Relaxed structures from a DFT study of C at the coincidence interface of Ru(0001) with N-terminated WC-type TaN(0001)

They can include metastable forms and reference structures, such as a clean host or a free molecule. Learned potentials proposed many of the starting structures, and made any amorphous part.

A periodic cell (CN52Ru96Ta39), relaxed in r2SCAN with the first 42 atoms held:
188
Lattice="10.8172 0 0 -5.4086 9.368 0 -5.4086 3.1227 22.3276" pbc="T T T"
Ta 5.382 3.135 19.034
Ta -2.513 3.827 19.01
Ta 0.411 4.533 19.034
Ta 3.305 5.283 19.022
Ta -4.585 6.02 19.01
Ta -1.65 6.718 19.01
Ta 1.244 7.453 19.029
Ta -6.669 8.159 19.029
Ta -3.723 8.896 19.034
Ta -0.824 9.621 19.022
Ta -8.732 10.321 19.029
Ta -5.82 11.028 19.022
Ta -2.916 11.767 19.061
N -2.916 5.522 20.111
N -0.888 3.342 20.158
N -5.817 4.856 20.158
N -0.02 6.228 20.165
N -4.975 7.676 20.165
N -2.042 8.367 20.158
N -9.161 12.029 20.165
N 2.049 4.13 20.273
N 2.893 6.957 20.268
N 0.831 9.142 20.268
N -7.063 9.834 20.268
N -4.194 10.517 20.273
N -1.194 11.285 20.273
Ru 2.553 5.537 21.945
Ru -0.228 10.146 21.945
Ru -5.663 10.25 21.945
Ru 3.923 3.107 22.012
Ru 1.165 3.283 22.012
Ru -6.988 7.843 22.005
Ru 1.131 7.888 22.005
Ru -8.298 10.202 22.005
Ru -3.017 10.175 22.012
Ru -4.207 3.129 22.051
Ru -1.509 3.239 22.06
Ru -5.596 5.445 22.06
Ru -2.916 5.522 22.095
Ru -0.198 5.599 22.051
Ru -4.342 7.836 22.051
Ru -1.642 7.881 22.06
Ru 7.914 0.849 1.743
Ru -1.562 3.199 1.748
Ru -2.916 5.538 1.73
Ru 5.195 5.534 1.749
Ru -1.569 7.881 1.746
Ru 1.138 7.894 1.747
Ru 3.831 7.87 1.745
Ru -0.222 0.845 1.782
Ru 5.208 0.85 1.784
Ru 2.482 0.851 1.795
Ru 1.141 3.2 1.795
Ru 3.847 3.189 1.793
Ru 6.571 3.184 1.754
Ru 2.489 5.55 1.782
Ru -0.218 5.564 1.751
Ru -4.289 7.864 1.754
Ru 6.547 4.769 3.849
Ru -0.212 2.426 3.889
Ru 2.486 2.43 3.911
Ru 5.198 2.432 3.894
Ru 7.911 2.425 3.875
Ru -1.564 4.775 3.857
Ru 1.131 4.774 3.882
Ru 3.837 4.77 3.89
Ru -2.923 7.119 3.858
Ru -0.217 7.128 3.871
Ru 2.482 7.124 3.893
Ru 5.183 7.114 3.871
Ru -4.275 9.456 3.895
Ru -1.568 9.464 3.885
Ru 1.148 9.464 3.895
Ru 3.844 9.451 3.896
Ru -0.225 0.885 6.045
Ru 2.485 0.869 6.042
Ru 5.187 0.872 6.033
Ru 7.898 0.892 6.035
Ru -1.568 3.237 6.029
Ru 3.842 3.234 6.016
Ru 6.563 3.244 6.021
Ru 1.116 3.252 6.033
Ru -2.922 5.574 6.01
Ru -0.221 5.588 6.026
Ru 2.462 5.595 6.02
Ru 5.21 5.589 6.012
Ru -4.278 7.914 6.031
Ru -1.577 7.922 6.028
Ru 1.134 7.93 6.038
Ru 3.835 7.926 6.032
Ru 2.425 2.446 8.118
Ru 5.256 2.421 8.122
Ru -1.568 4.815 8.134
Ru 6.553 4.815 8.129
Ru 3.837 4.891 8.096
Ru -2.928 7.149 8.134
Ru -0.223 7.172 8.145
Ru -0.22 2.464 8.169
Ru 7.904 2.471 8.157
Ru 1.122 4.83 8.155
Ru 2.478 7.172 8.176
Ru 5.183 7.168 8.156
Ru -4.285 9.494 8.187
Ru -1.568 9.499 8.183
Ru 1.131 9.506 8.188
Ru 3.835 9.496 8.19
C 3.859 3.262 9.142
Ru 6.632 3.219 10.23
Ru -1.482 3.305 10.225
Ru 1.172 3.38 10.22
Ru 5.242 5.549 10.198
Ru -2.92 5.575 10.179
Ru -0.211 5.695 10.192
Ru 2.459 5.68 10.237
Ru -4.335 7.885 10.224
Ru -1.667 7.979 10.209
Ru 3.83 7.9 10.295
Ru 1.067 8.002 10.268
Ru -5.608 10.311 10.316
Ru -3.011 10.298 10.253
Ru -0.304 10.263 10.348
Ru 2.522 10.33 10.272
Ru 3.832 3.391 11.015
N 2.931 6.89 12.003
N 0.837 9.074 12.028
N -7.053 9.796 11.957
N -4.144 10.494 12.045
N 4.234 1.778 12.122
N 7.038 2.619 12.117
N -0.882 3.298 12.131
N 2.022 3.964 12.065
N 4.999 4.78 12.108
N -0.008 6.128 12.131
N -4.944 7.666 12.116
N -2.025 8.323 12.143
N -2.924 5.487 12.157
Ta 1.265 7.386 13.236
Ta -6.662 8.117 13.242
Ta 2.092 10.274 13.24
Ta -5.817 10.979 13.249
Ta 2.5 2.334 13.301
Ta 5.408 3.073 13.323
Ta -2.514 3.789 13.264
Ta 0.402 4.486 13.275
Ta 3.316 5.231 13.274
Ta -4.583 5.989 13.265
Ta -1.649 6.662 13.275
Ta -3.721 8.853 13.268
Ta -0.797 9.524 13.294
N 2.907 6.929 14.723
N -4.993 7.656 14.742
N 0.85 9.087 14.731
N -7.07 9.804 14.709
N -4.158 10.523 14.748
N -3.742 2.602 14.753
N -0.834 3.312 14.751
N 2.08 4.033 14.755
N 4.975 4.779 14.758
N -2.917 5.493 14.758
N 0.008 6.198 14.751
N -2.061 8.373 14.762
N -1.243 11.257 14.778
Ta -2.497 3.811 16.143
Ta 3.321 5.257 16.147
Ta -4.582 5.981 16.142
Ta -1.659 6.696 16.145
Ta 1.25 7.416 16.14
Ta -6.658 8.138 16.138
Ta 2.085 10.297 16.14
Ta -5.824 11.015 16.142
Ta 2.496 2.371 16.168
Ta 5.406 3.097 16.163
Ta 0.417 4.527 16.151
Ta -3.739 8.86 16.151
Ta -0.826 9.583 16.157
N -3.745 2.618 17.544
N -0.832 3.324 17.538
N 4.973 4.795 17.54
N -2.914 5.504 17.523
N 0.005 6.226 17.543
N -4.999 7.672 17.54
N -2.068 8.397 17.542
N 2.072 4.057 17.567
N 2.901 6.949 17.558
N 0.841 9.116 17.56
N -7.07 9.821 17.557
N -4.154 10.548 17.567
N -1.254 11.281 17.572

A periodic cell (CN52Ru95Ta39), relaxed in r2SCAN with the first 42 atoms held:
187
Lattice="10.8172 0 0 -5.4086 9.368 0 -5.4086 3.1227 22.3276" pbc="T T T"
Ta 5.382 3.135 19.034
Ta -2.513 3.827 19.01
Ta 0.411 4.533 19.034
Ta 3.305 5.283 19.022
Ta -4.585 6.02 19.01
Ta -1.65 6.718 19.01
Ta 1.244 7.453 19.029
Ta -6.669 8.159 19.029
Ta -3.723 8.896 19.034
Ta -0.824 9.621 19.022
Ta -8.732 10.321 19.029
Ta -5.82 11.028 19.022
Ta -2.916 11.767 19.061
N -2.916 5.522 20.111
N -0.888 3.342 20.158
N -5.817 4.856 20.158
N -0.02 6.228 20.165
N -4.975 7.676 20.165
N -2.042 8.367 20.158
N -9.161 12.029 20.165
N 2.049 4.13 20.273
N 2.893 6.957 20.268
N 0.831 9.142 20.268
N -7.063 9.834 20.268
N -4.194 10.517 20.273
N -1.194 11.285 20.273
Ru 2.553 5.537 21.945
Ru -0.228 10.146 21.945
Ru -5.663 10.25 21.945
Ru 3.923 3.107 22.012
Ru 1.165 3.283 22.012
Ru -6.988 7.843 22.005
Ru 1.131 7.888 22.005
Ru -8.298 10.202 22.005
Ru -3.017 10.175 22.012
Ru -4.207 3.129 22.051
Ru -1.509 3.239 22.06
Ru -5.596 5.445 22.06
Ru -2.916 5.522 22.095
Ru -0.198 5.599 22.051
Ru -4.342 7.836 22.051
Ru -1.642 7.881 22.06
Ru -2.903 5.52 1.735
Ru 3.844 7.853 1.75
Ru -0.21 0.829 1.79
Ru 2.498 0.837 1.803
Ru 5.219 0.833 1.794
Ru 7.924 0.83 1.754
Ru -1.549 3.181 1.753
Ru 1.156 3.186 1.8
Ru 3.861 3.172 1.804
Ru 6.584 3.167 1.758
Ru -0.203 5.547 1.761
Ru 2.501 5.533 1.79
Ru 5.21 5.515 1.754
Ru -4.276 7.846 1.761
Ru -1.554 7.867 1.756
Ru 1.149 7.878 1.757
Ru -0.177 2.397 3.896
Ru 2.516 2.396 3.929
Ru 5.223 2.392 3.909
Ru 7.936 2.389 3.889
Ru -1.534 4.737 3.87
Ru 1.165 4.739 3.907
Ru 3.864 4.731 3.904
Ru 6.576 4.731 3.867
Ru -2.885 7.081 3.863
Ru -0.192 7.095 3.89
Ru 2.511 7.084 3.907
Ru 5.206 7.069 3.881
Ru -4.242 9.417 3.906
Ru -1.542 9.43 3.912
Ru 1.163 9.431 3.916
Ru 3.868 9.412 3.899
Ru -1.513 3.174 6.036
Ru 6.601 3.168 6.048
Ru -2.87 5.512 6.022
Ru -0.175 5.53 6.045
Ru 5.238 5.51 6.034
Ru -4.223 7.809 6.006
Ru 1.185 7.867 6.046
Ru 3.884 7.863 6.045
Ru -5.599 10.209 6.035
Ru 1.183 3.189 6.071
Ru 3.9 3.17 6.06
Ru 2.534 5.532 6.052
Ru -1.521 7.881 6.074
Ru -2.868 10.203 6.056
Ru -0.181 10.199 6.089
Ru 2.534 10.194 6.06
Ru -1.503 4.724 8.14
Ru 6.612 4.726 8.135
Ru -4.285 9.35 8.077
Ru -0.137 2.388 8.178
Ru 2.537 2.439 8.225
Ru 5.261 2.39 8.202
Ru 7.977 2.376 8.159
Ru 3.895 4.735 8.177
Ru 1.206 4.771 8.192
Ru -2.846 7.054 8.155
Ru -0.151 7.098 8.16
Ru 2.556 7.096 8.202
Ru 5.239 7.058 8.16
Ru 1.185 9.42 8.204
Ru 3.921 9.424 8.204
Ru -1.574 9.453 8.357
C -3.23 10.254 9.411
Ru 6.717 3.117 10.21
Ru -1.39 3.195 10.219
Ru 5.271 5.41 10.223
Ru -2.858 5.492 10.188
Ru -0.164 5.611 10.206
Ru -4.275 7.739 10.22
Ru 4.003 3.117 10.296
Ru 1.253 3.342 10.296
Ru 2.602 5.533 10.314
Ru -1.572 7.813 10.29
Ru 3.957 7.821 10.311
Ru 1.171 7.888 10.28
Ru 2.631 10.235 10.294
Ru -5.096 10.284 10.339
Ru -0.05 10.203 10.363
N 4.137 1.935 12.008
N 2.021 4.103 12.039
N 2.868 6.958 11.966
N 0.775 9.123 12.014
N -7.132 9.835 12.013
N 7.002 2.683 12.132
N -0.906 3.341 12.138
N 4.975 4.845 12.12
N -0.045 6.194 12.12
N -5.012 7.701 12.097
N -2.131 8.386 12.089
N -4.242 10.584 12.1
N -2.931 5.533 12.163
Ta 2.464 2.397 13.223
Ta 1.216 7.447 13.243
Ta -6.707 8.165 13.247
Ta -3.776 8.906 13.244
Ta -0.871 9.614 13.23
Ta 2.035 10.319 13.239
Ta 5.344 3.133 13.263
Ta -2.544 3.841 13.263
Ta 0.383 4.544 13.274
Ta 3.277 5.292 13.252
Ta -4.618 6.027 13.258
Ta -1.675 6.732 13.268
Ta -5.881 11.028 13.262
N -3.78 2.642 14.743
N 2.049 4.078 14.733
N 4.95 4.813 14.742
N -0.018 6.245 14.743
N 2.877 6.966 14.713
N -5.025 7.69 14.736
N -2.095 8.42 14.737
N 0.806 9.129 14.717
N -7.107 9.835 14.725
N -4.182 10.566 14.745
N -1.281 11.294 14.727
N -0.862 3.348 14.753
N -2.935 5.527 14.753
Ta 2.474 2.401 16.145
Ta 5.38 3.124 16.142
Ta -2.52 3.839 16.14
Ta 0.396 4.556 16.147
Ta 3.301 5.283 16.14
Ta -4.601 6.009 16.137
Ta -1.681 6.729 16.139
Ta 1.226 7.447 16.137
Ta -6.681 8.164 16.138
Ta -3.762 8.89 16.139
Ta -0.851 9.613 16.133
Ta 2.057 10.327 16.137
Ta -5.844 11.042 16.144
N -3.763 2.635 17.54
N -0.845 3.342 17.538
N 4.96 4.81 17.536
N -2.928 5.524 17.521
N -0.01 6.245 17.539
N -5.01 7.689 17.538
N -2.081 8.418 17.534
N 2.06 4.071 17.562
N 2.888 6.965 17.557
N 0.822 9.134 17.555
N -7.085 9.837 17.558
N -4.162 10.565 17.561
N -1.268 11.297 17.559

A periodic cell (CN52Ru96Ta39), relaxed in r2SCAN with the first 42 atoms held:
188
Lattice="10.8172 0 0 -5.4086 9.368 0 -5.4086 3.1227 22.3276" pbc="T T T"
Ta 5.382 3.135 19.034
Ta -2.513 3.827 19.01
Ta 0.411 4.533 19.034
Ta 3.305 5.283 19.022
Ta -4.585 6.02 19.01
Ta -1.65 6.718 19.01
Ta 1.244 7.453 19.029
Ta -6.669 8.159 19.029
Ta -3.723 8.896 19.034
Ta -0.824 9.621 19.022
Ta -8.732 10.321 19.029
Ta -5.82 11.028 19.022
Ta -2.916 11.767 19.061
N -2.916 5.522 20.111
N -0.888 3.342 20.158
N -5.817 4.856 20.158
N -0.02 6.228 20.165
N -4.975 7.676 20.165
N -2.042 8.367 20.158
N -9.161 12.029 20.165
N 2.049 4.13 20.273
N 2.893 6.957 20.268
N 0.831 9.142 20.268
N -7.063 9.834 20.268
N -4.194 10.517 20.273
N -1.194 11.285 20.273
Ru 2.553 5.537 21.945
Ru -0.228 10.146 21.945
Ru -5.663 10.25 21.945
Ru 3.923 3.107 22.012
Ru 1.165 3.283 22.012
Ru -6.988 7.843 22.005
Ru 1.131 7.888 22.005
Ru -8.298 10.202 22.005
Ru -3.017 10.175 22.012
Ru -4.207 3.129 22.051
Ru -1.509 3.239 22.06
Ru -5.596 5.445 22.06
Ru -2.916 5.522 22.095
Ru -0.198 5.599 22.051
Ru -4.342 7.836 22.051
Ru -1.642 7.881 22.06
Ru 7.92 0.816 1.747
Ru -1.555 3.167 1.748
Ru -2.91 5.509 1.732
Ru 5.203 5.505 1.746
Ru 3.839 7.84 1.746
Ru 1.144 7.864 1.748
Ru -0.214 0.815 1.782
Ru 2.491 0.824 1.795
Ru 5.214 0.819 1.784
Ru 1.149 3.172 1.794
Ru 3.854 3.159 1.793
Ru 6.58 3.156 1.751
Ru -0.209 5.532 1.759
Ru 2.495 5.52 1.783
Ru -4.282 7.835 1.753
Ru -1.561 7.853 1.751
Ru -0.191 2.365 3.893
Ru 2.505 2.365 3.918
Ru 5.21 2.37 3.892
Ru 7.923 2.361 3.873
Ru -1.546 4.71 3.864
Ru 1.152 4.705 3.899
Ru 3.855 4.704 3.888
Ru 6.559 4.705 3.856
Ru 5.201 7.048 3.876
Ru -2.909 7.058 3.86
Ru -0.201 7.063 3.875
Ru 2.499 7.058 3.899
Ru -4.255 9.393 3.896
Ru -1.555 9.401 3.898
Ru 1.159 9.402 3.9
Ru 3.861 9.386 3.895
Ru -1.546 3.123 6.023
Ru 1.159 3.124 6.045
Ru 3.875 3.128 6.046
Ru 6.575 3.13 6.021
Ru -2.904 5.474 5.99
Ru -0.196 5.471 6.025
Ru 2.519 5.482 6.014
Ru 5.22 5.472 6.021
Ru -4.252 7.811 6.033
Ru -1.549 7.813 6.029
Ru 1.165 7.819 6.026
Ru 3.864 7.816 6.04
Ru 2.516 10.15 6.037
Ru -0.188 10.159 6.031
Ru -2.901 10.147 6.056
Ru -5.607 10.152 6.051
Ru 7.921 2.324 8.14
Ru -1.577 4.662 8.106
Ru 1.22 4.668 8.126
Ru 6.575 4.674 8.118
Ru -2.898 7.011 8.125
Ru -0.171 7.031 8.126
Ru -0.19 2.324 8.175
Ru 2.531 2.326 8.178
Ru 5.231 2.328 8.169
Ru 3.863 4.688 8.155
Ru 2.528 7.019 8.163
Ru 5.22 7.024 8.153
Ru -4.259 9.362 8.186
Ru -1.524 9.368 8.168
Ru 1.156 9.369 8.165
Ru 3.872 9.361 8.184
Ru -0.176 5.28 10.065
Ru 3.921 3.031 10.225
Ru 1.239 3.147 10.204
Ru 6.648 3.083 10.204
Ru -1.495 3.161 10.219
Ru 5.227 5.364 10.199
Ru -2.911 5.459 10.178
Ru -4.31 7.756 10.226
Ru -1.705 7.884 10.216
Ru 1.274 7.885 10.24
Ru -2.964 10.138 10.225
Ru 2.568 5.394 10.341
Ru 3.88 7.731 10.271
Ru -0.199 10.139 10.344
Ru -5.581 10.202 10.329
Ru 2.563 10.168 10.274
C -0.214 6.912 11.021
N 4.175 1.971 12.027
N 2.009 4.174 12.012
N 2.866 6.998 11.984
N 0.794 9.221 12.024
N -7.075 9.902 11.997
N -4.188 10.563 12.003
N 7.015 2.714 12.123
N -0.893 3.409 12.115
N 4.988 4.889 12.126
N -4.974 7.732 12.106
N -2.899 5.582 12.169
N -0.09 6.341 12.223
N -2.077 8.389 12.157
Ta 2.467 2.448 13.218
Ta -6.681 8.205 13.234
Ta 2.072 10.365 13.242
Ta -5.827 11.082 13.246
Ta 5.362 3.175 13.263
Ta -2.526 3.871 13.263
Ta 0.395 4.58 13.297
Ta 3.284 5.324 13.253
Ta -4.6 6.054 13.26
Ta 1.263 7.517 13.302
Ta -3.753 8.936 13.267
Ta -0.851 9.655 13.263
Ta -1.722 6.763 13.387
N -3.765 2.663 14.746
N -0.844 3.371 14.747
N 2.057 4.101 14.729
N 4.959 4.837 14.749
N 2.896 6.999 14.724
N -5.012 7.719 14.744
N 0.825 9.166 14.732
N -7.081 9.869 14.717
N -4.17 10.6 14.729
N -1.273 11.327 14.731
N -2.941 5.544 14.781
N -0.004 6.268 14.774
N -2.094 8.452 14.774
Ta 2.483 2.422 16.143
Ta 5.388 3.144 16.144
Ta -2.513 3.854 16.144
Ta 3.31 5.302 16.142
Ta -4.599 6.026 16.143
Ta -6.668 8.187 16.137
Ta -3.756 8.915 16.149
Ta -0.843 9.637 16.148
Ta 2.071 10.349 16.14
Ta -5.834 11.063 16.138
Ta 0.405 4.574 16.154
Ta -1.673 6.746 16.17
Ta 1.238 7.467 16.154
N -3.758 2.648 17.541
N -0.839 3.353 17.539
N 4.964 4.821 17.538
N -2.928 5.531 17.529
N -5.006 7.703 17.541
N -2.077 8.436 17.545
N 2.066 4.083 17.563
N 0 6.253 17.55
N 2.897 6.977 17.56
N 0.83 9.149 17.561
N -7.077 9.85 17.557
N -4.159 10.58 17.562
N -1.264 11.311 17.562

A periodic cell (CN52Ru95Ta39), relaxed in r2SCAN with the first 42 atoms held:
187
Lattice="10.8172 0 0 -5.4086 9.368 0 -5.4086 3.1227 22.3276" pbc="T T T"
Ta 5.382 3.135 19.034
Ta -2.513 3.827 19.01
Ta 0.411 4.533 19.034
Ta 3.305 5.283 19.022
Ta -4.585 6.02 19.01
Ta -1.65 6.718 19.01
Ta 1.244 7.453 19.029
Ta -6.669 8.159 19.029
Ta -3.723 8.896 19.034
Ta -0.824 9.621 19.022
Ta -8.732 10.321 19.029
Ta -5.82 11.028 19.022
Ta -2.916 11.767 19.061
N -2.916 5.522 20.111
N -0.888 3.342 20.158
N -5.817 4.856 20.158
N -0.02 6.228 20.165
N -4.975 7.676 20.165
N -2.042 8.367 20.158
N -9.161 12.029 20.165
N 2.049 4.13 20.273
N 2.893 6.957 20.268
N 0.831 9.142 20.268
N -7.063 9.834 20.268
N -4.194 10.517 20.273
N -1.194 11.285 20.273
Ru 2.553 5.537 21.945
Ru -0.228 10.146 21.945
Ru -5.663 10.25 21.945
Ru 3.923 3.107 22.012
Ru 1.165 3.283 22.012
Ru -6.988 7.843 22.005
Ru 1.131 7.888 22.005
Ru -8.298 10.202 22.005
Ru -3.017 10.175 22.012
Ru -4.207 3.129 22.051
Ru -1.509 3.239 22.06
Ru -5.596 5.445 22.06
Ru -2.916 5.522 22.095
Ru -0.198 5.599 22.051
Ru -4.342 7.836 22.051
Ru -1.642 7.881 22.06
Ru -2.909 5.52 1.736
Ru -1.558 7.866 1.749
Ru -0.215 0.829 1.788
Ru 2.493 0.837 1.801
Ru 5.218 0.833 1.79
Ru 7.922 0.829 1.757
Ru -1.553 3.181 1.757
Ru 1.15 3.186 1.799
Ru 3.857 3.172 1.799
Ru 6.578 3.166 1.758
Ru -0.208 5.546 1.758
Ru 2.496 5.533 1.787
Ru 5.202 5.513 1.751
Ru -4.281 7.846 1.758
Ru 1.149 7.878 1.755
Ru 3.838 7.854 1.752
Ru -0.188 2.397 3.901
Ru 2.505 2.399 3.912
Ru 5.212 2.395 3.914
Ru 7.926 2.386 3.88
Ru -1.544 4.739 3.866
Ru 1.155 4.741 3.904
Ru 3.852 4.727 3.902
Ru 6.562 4.73 3.865
Ru -2.895 7.08 3.864
Ru -0.196 7.094 3.879
Ru 2.504 7.085 3.91
Ru 5.193 7.067 3.869
Ru -4.251 9.417 3.899
Ru -1.546 9.431 3.894
Ru 1.166 9.429 3.915
Ru 3.863 9.411 3.91
Ru 2.532 0.845 6.04
Ru -1.552 3.174 6.029
Ru -2.891 5.512 6.013
Ru -0.195 5.532 6.037
Ru 5.215 5.504 6.034
Ru -4.261 7.804 5.996
Ru -1.539 7.87 6.037
Ru 1.171 7.866 6.049
Ru -5.606 10.199 6.032
Ru 1.166 3.19 6.065
Ru 3.861 3.162 6.065
Ru 6.584 3.167 6.05
Ru 2.514 5.53 6.059
Ru 3.868 7.873 6.072
Ru -0.172 10.201 6.066
Ru 2.538 10.198 6.069
Ru -4.191 9.344 8.048
Ru -1.547 4.74 8.136
Ru 6.571 4.728 8.14
Ru -2.887 7.066 8.127
Ru -0.172 2.437 8.181
Ru 2.493 2.384 8.217
Ru 5.226 2.379 8.196
Ru 7.937 2.385 8.187
Ru 3.855 4.707 8.172
Ru 1.158 4.776 8.184
Ru 5.202 7.039 8.153
Ru -0.189 7.111 8.153
Ru 2.529 7.098 8.204
Ru 1.203 9.417 8.204
Ru -1.55 9.457 8.192
Ru 3.947 9.434 8.325
C -5.277 10.249 9.397
Ru 6.643 3.132 10.228
Ru 5.187 5.371 10.223
Ru -2.9 5.526 10.181
Ru -0.223 5.65 10.206
Ru -4.336 7.739 10.193
Ru -1.666 7.958 10.216
Ru 3.875 2.985 10.273
Ru -1.494 3.265 10.251
Ru 1.203 3.374 10.28
Ru 2.533 5.515 10.256
Ru 3.887 7.739 10.338
Ru 1.128 7.876 10.28
Ru -3.468 10.228 10.332
Ru -0.117 10.184 10.301
Ru 2.556 10.241 10.351
N 4.16 1.931 12.042
N 2.9 6.958 12.01
N 0.798 9.12 12.003
N -7.143 9.854 12.028
N 7.023 2.659 12.126
N -0.862 3.318 12.114
N 2.042 4.077 12.06
N 4.979 4.856 12.132
N -0.028 6.194 12.119
N -4.996 7.71 12.093
N -2.064 8.392 12.11
N -4.21 10.587 12.108
N -2.93 5.524 12.159
Ta 1.232 7.444 13.247
Ta -6.694 8.178 13.24
Ta -3.749 8.9 13.237
Ta 2.49 2.402 13.255
Ta 5.371 3.141 13.264
Ta -2.522 3.835 13.26
Ta 0.397 4.54 13.268
Ta 3.288 5.292 13.262
Ta -4.598 6.03 13.261
Ta -1.665 6.723 13.26
Ta -0.836 9.614 13.251
Ta 2.052 10.317 13.255
Ta -5.863 11.019 13.252
N -3.764 2.645 14.746
N -0.848 3.35 14.747
N 2.061 4.077 14.742
N 4.964 4.815 14.747
N -0.011 6.242 14.743
N 2.889 6.966 14.722
N -5.005 7.694 14.736
N -2.08 8.415 14.742
N 0.818 9.124 14.723
N -7.096 9.835 14.73
N -4.168 10.564 14.746
N -1.263 11.298 14.739
N -2.927 5.525 14.752
Ta 5.392 3.126 16.145
Ta -2.51 3.838 16.139
Ta 0.403 4.556 16.146
Ta 3.31 5.284 16.143
Ta -4.592 6.009 16.137
Ta -1.672 6.726 16.137
Ta 1.235 7.445 16.14
Ta -6.671 8.165 16.138
Ta -3.751 8.89 16.141
Ta -0.841 9.612 16.14
Ta 2.068 10.327 16.142
Ta -5.835 11.041 16.14
Ta 2.484 2.399 16.154
N -3.756 2.636 17.541
N -0.838 3.341 17.537
N 4.966 4.81 17.537
N -2.922 5.523 17.521
N -0.005 6.244 17.54
N -5.004 7.689 17.538
N -2.075 8.417 17.535
N 2.065 4.073 17.564
N 2.894 6.965 17.558
N 0.829 9.133 17.558
N -7.077 9.836 17.558
N -4.159 10.564 17.563
N -1.261 11.297 17.563
